Relaxed crystal structures

CaFe2O4 (Cmcm), relaxed in r2SCAN:
{"group": "Cmcm", "cell": {"a": 3.017, "b": 9.902, "c": 9.962}, "sites": [["Ca", "4c", 0, 0.3871, 0.25], ["Fe", "8f", 0, 0.1337, 0.0726], ["O", "4c", 0, 0.0614, 0.25], ["O", "4b", 0, 0.5, 0], ["O", "8f", 0, 0.2316, 0.6071]]}

Ba2Ca2Fe4O9 (P4/mmm), relaxed in r2SCAN:
{"group": "P4/mmm", "cell": {"a": 5.545, "c": 7.348}, "sites": [["Ba", "2f", 0, 0.5, 0], ["Ca", "2e", 0, 0.5, 0.5], ["Fe", "2g", 0, 0, 0.2556], ["Fe", "2h", 0.5, 0.5, 0.2864], ["O", "1a", 0, 0, 0], ["O", "8r", 0.251, 0.251, 0.2928]]}

CaFe2OS2 (Pmmn), relaxed in r2SCAN:
{"group": "Pmmn", "origin": 2, "cell": {"a": 3.7, "b": 9.111, "c": 6.233}, "sites": [["Ca", "2b", 0.75, 0.25, 0.4798], ["Fe", "4e", 0.25, 0.4367, 0.1172], ["S", "4e", 0.25, 0.4399, 0.7373], ["O", "2a", 0.25, 0.25, 0.2485]]}

BaCaFe2O5 (P4/m), relaxed in r2SCAN:
{"group": "P4/m", "cell": {"a": 5.554, "c": 7.798}, "sites": [["Ba", "2e", 0, 0.5, 0], ["Ca", "2f", 0, 0.5, 0.5], ["Fe", "2g", 0, 0, 0.2387], ["Fe", "2h", 0.5, 0.5, 0.2772], ["O", "1a", 0, 0, 0], ["O", "1d", 0.5, 0.5, 0.5], ["O", "8l", 0.2548, 0.2414, 0.2686]]}

BaCaFe2O5 (P4/mmm), relaxed in r2SCAN:
{"group": "P4/mmm", "cell": {"a": 3.897, "c": 7.469}, "sites": [["Ba", "1a", 0, 0, 0], ["Ca", "1b", 0, 0, 0.5], ["Fe", "2h", 0.5, 0.5, 0.2562], ["O", "1c", 0.5, 0.5, 0], ["O", "4i", 0, 0.5, 0.2987]]}

CaFe2PdO5 (P4/mbm), relaxed in r2SCAN:
{"group": "P4/mbm", "cell": {"a": 5.333, "c": 7.192}, "sites": [["Ca", "2d", 0, 0.5, 0], ["Pd", "2c", 0, 0.5, 0.5], ["Fe", "4e", 0, 0, 0.2637], ["O", "2a", 0, 0, 0], ["O", "8k", 0.177, 0.677, 0.286]]}

Ba2Ca2Fe4O9 (I4/mmm), relaxed in r2SCAN:
{"group": "I4/mmm", "cell": {"a": 5.555, "c": 14.585}, "sites": [["Ba", "4c", 0, 0.5, 0], ["Ca", "4d", 0, 0.5, 0.25], ["Fe", "4e", 0, 0, 0.1297], ["Fe", "4e", 0, 0, 0.3553], ["O", "2a", 0, 0, 0], ["O", "16m", 0.2525, 0.2525, 0.1459]]}

K2Ca2Fe4O9 (P4/mmm), relaxed in r2SCAN:
{"group": "P4/mmm", "cell": {"a": 5.326, "c": 7.609}, "sites": [["K", "2f", 0, 0.5, 0], ["Ca", "2e", 0, 0.5, 0.5], ["Fe", "2g", 0, 0, 0.2408], ["Fe", "2h", 0.5, 0.5, 0.2856], ["O", "1a", 0, 0, 0], ["O", "8r", 0.2572, 0.2572, 0.2995]]}

Sr2Ca2Fe4O9 (I4/mmm), relaxed in r2SCAN:
{"group": "I4/mmm", "cell": {"a": 5.525, "c": 14.072}, "sites": [["Sr", "4c", 0, 0.5, 0], ["Ca", "4d", 0, 0.5, 0.25], ["Fe", "4e", 0, 0, 0.1301], ["Fe", "4e", 0, 0, 0.3605], ["O", "2a", 0, 0, 0], ["O", "16m", 0.2533, 0.2533, 0.1413]]}
